Relaxed structures: I4/mmm In(101) on F-43m VFeSb(110)

10 cells of In(101) on 4 of VFeSb(110), with [10-1] along [001]; the film is strained by −0.4% and −1.8% in the plane and +2.1% along its normal. The learned potential PET-MAD placed the film on the substrate, for up to three pairs of terminations. DFT then relaxed up to 6 Å on each side of the interface, with the rest of the substrate held and the rest of the film rigid, and the same atoms of each slab alone.

The interface (Fe44In50Sb44V44), relaxed in r2SCAN+rVV10:
182
Lattice="0 5.7383 0 -16.2303 0 0 0 0 48" pbc="T T F"
Sb -12.174 2.68 6.963
Sb -8.116 2.68 6.963
Sb -4.058 2.68 6.963
Sb -0.001 2.68 6.963
Fe -14.201 4.205 7.389
Fe -10.144 4.205 7.389
Fe -6.086 4.205 7.389
Fe -2.029 4.205 7.389
V -12.175 5.588 7.387
V -8.117 5.588 7.387
V -4.059 5.588 7.387
V -0.002 5.588 7.387
V -14.201 2.849 9.088
V -10.144 2.849 9.088
V -6.086 2.849 9.088
V -2.029 2.849 9.088
Fe -12.174 1.352 9.168
Fe -8.117 1.352 9.168
Fe -4.059 1.352 9.168
Fe -0.002 1.352 9.168
Sb -14.203 5.712 9.3
Sb -10.146 5.712 9.3
Sb -6.088 5.712 9.3
Sb -2.03 5.712 9.3
Sb -12.175 2.826 11.188
Sb -8.117 2.826 11.188
Sb -4.059 2.826 11.188
Sb -0.002 2.826 11.188
Fe -14.204 4.268 11.301
Fe -10.146 4.268 11.301
Fe -6.089 4.268 11.301
Fe -2.031 4.268 11.301
V -12.172 5.696 11.284
V -8.114 5.696 11.284
V -4.057 5.696 11.284
V 0.001 5.696 11.284
Sb -14.201 0 13.264
Sb -10.144 0 13.264
Sb -6.086 0 13.264
Sb -2.029 0 13.264
Fe -12.173 1.435 13.264
Fe -8.115 1.435 13.264
Fe -4.058 1.435 13.264
Fe 0 1.435 13.264
V -14.201 2.869 13.264
V -10.144 2.869 13.264
V -6.086 2.869 13.264
V -2.029 2.869 13.264
V -12.173 0 15.293
V -8.115 0 15.293
V -4.058 0 15.293
V 0 0 15.293
Sb -12.173 2.869 15.293
Sb -8.115 2.869 15.293
Sb -4.058 2.869 15.293
Sb 0 2.869 15.293
Fe -14.201 4.304 15.293
Fe -10.144 4.304 15.293
Fe -6.086 4.304 15.293
Fe -2.029 4.304 15.293
Sb -14.201 0 17.322
Sb -10.144 0 17.322
Sb -6.086 0 17.322
Sb -2.029 0 17.322
Fe -12.173 1.435 17.322
Fe -8.115 1.435 17.322
Fe -4.058 1.435 17.322
Fe 0 1.435 17.322
V -14.201 2.869 17.322
V -10.144 2.869 17.322
V -6.086 2.869 17.322
V -2.029 2.869 17.322
V -12.173 0 19.35
V -8.115 0 19.35
V -4.058 0 19.35
V 0 0 19.35
Sb -12.173 2.869 19.35
Sb -8.115 2.869 19.35
Sb -4.058 2.869 19.35
Sb 0 2.869 19.35
Fe -14.201 4.304 19.35
Fe -10.144 4.304 19.35
Fe -6.086 4.304 19.35
Fe -2.029 4.304 19.35
Sb -14.201 0 21.379
Sb -10.144 0 21.379
Sb -6.086 0 21.379
Sb -2.029 0 21.379
Fe -12.173 1.435 21.379
Fe -8.115 1.435 21.379
Fe -4.058 1.435 21.379
Fe 0 1.435 21.379
V -14.201 2.869 21.379
V -10.144 2.869 21.379
V -6.086 2.869 21.379
V -2.029 2.869 21.379
V -8.101 0.012 23.402
V -4.055 0.017 23.398
V -0.015 0.01 23.4
Sb -12.172 2.865 23.411
Sb -8.105 2.886 23.406
Sb -4.056 2.884 23.409
Sb -0.008 2.883 23.408
Fe -14.198 4.298 23.392
Fe -10.148 4.298 23.392
Fe -6.074 4.33 23.424
Fe -2.037 4.33 23.426
V -12.177 5.73 23.371
Sb -14.197 0.011 25.374
Sb -10.163 0.02 25.365
Sb -2.067 0.046 25.44
Sb -6.038 0.053 25.433
Fe -12.181 1.422 25.438
Fe -8.117 1.427 25.412
Fe 0 1.429 25.419
Fe -4.052 1.509 25.47
V -14.198 2.871 25.452
V -10.144 2.879 25.454
V -6.076 2.918 25.469
V -2.034 2.913 25.467
V -8.155 5.597 27.238
V -16.192 5.633 27.29
V -12.18 5.631 27.323
Fe -14.188 4.347 27.427
Fe -10.161 4.343 27.414
Sb -8.09 2.777 27.523
Sb -0.014 2.793 27.513
Sb -4.046 2.877 27.542
Fe -6.096 4.41 27.494
Fe -2.004 4.418 27.51
V -4.05 5.697 27.529
Sb -12.177 2.751 27.556
In -14.292 0.31 29.449
In -10.034 0.376 29.377
In -6.828 0.395 29.503
In -1.278 0.344 29.601
In -14.222 3.112 29.976
In -10.126 3.164 29.975
In -5.958 3.336 30.021
In -2.05 3.277 30.027
In -4.056 0.978 30.214
In -12.145 5.131 31.321
In -7.419 0.673 32.361
In -16.018 3.203 32.507
In -1.277 0.366 32.638
In -9.141 3.758 32.817
In -14.475 0.278 33.048
In -2.939 3.286 33
In -6.093 3.454 33.035
In -4.423 0.393 33.086
In -10.363 0.965 33.056
In -12.827 2.916 33.132
In -14.456 2.401 35.77
In -11.21 2.401 35.77
In -7.964 2.401 35.77
In -4.718 2.401 35.77
In -1.472 2.401 35.77
In -16.079 5.27 35.77
In -12.833 5.27 35.77
In -9.587 5.27 35.77
In -6.341 5.27 35.77
In -3.095 5.27 35.77
In -16.079 1.425 38.467
In -12.833 1.425 38.467
In -9.587 1.425 38.467
In -6.341 1.425 38.467
In -3.095 1.425 38.467
In -14.456 4.294 38.467
In -11.21 4.294 38.467
In -7.964 4.294 38.467
In -4.718 4.294 38.467
In -1.472 4.294 38.467
In -14.456 0.438 41.207
In -11.21 0.438 41.207
In -7.964 0.438 41.207
In -4.718 0.438 41.207
In -1.472 0.438 41.207
In -16.079 3.307 41.207
In -12.833 3.307 41.207
In -9.587 3.307 41.207
In -6.341 3.307 41.207
In -3.095 3.307 41.207

The strained slab of I4/mmm In(101) alone (In50), relaxed in r2SCAN+rVV10:
50
Lattice="0 5.7383 0 -16.2303 0 0 0 0 24" pbc="T T F"
In -15.96 1.393 6.402
In -12.714 1.393 6.402
In -9.468 1.393 6.402
In -6.221 1.393 6.402
In -2.975 1.393 6.402
In -14.337 4.262 6.402
In -11.091 4.262 6.402
In -7.844 4.262 6.402
In -4.598 4.262 6.402
In -1.352 4.262 6.402
In -14.336 0.391 9.23
In -11.09 0.391 9.23
In -7.844 0.391 9.23
In -4.598 0.391 9.23
In -1.352 0.391 9.23
In -15.959 3.26 9.23
In -12.713 3.26 9.23
In -9.467 3.26 9.23
In -6.221 3.26 9.23
In -2.975 3.26 9.23
In -14.335 2.353 11.98
In -11.088 2.353 11.98
In -7.842 2.353 11.98
In -4.596 2.353 11.98
In -1.35 2.353 11.98
In -15.957 5.222 11.98
In -12.711 5.222 11.98
In -9.465 5.222 11.98
In -6.219 5.222 11.98
In -2.973 5.222 11.98
In -15.957 1.377 14.676
In -12.711 1.377 14.676
In -9.465 1.377 14.676
In -6.219 1.377 14.676
In -2.973 1.377 14.676
In -14.334 4.246 14.676
In -11.088 4.246 14.676
In -7.842 4.246 14.676
In -4.596 4.246 14.676
In -1.35 4.246 14.676
In -14.334 0.389 17.416
In -11.088 0.389 17.416
In -7.842 0.389 17.416
In -4.596 0.389 17.416
In -1.35 0.389 17.416
In -15.957 3.258 17.416
In -12.711 3.258 17.416
In -9.465 3.258 17.416
In -6.219 3.258 17.416
In -2.973 3.258 17.416
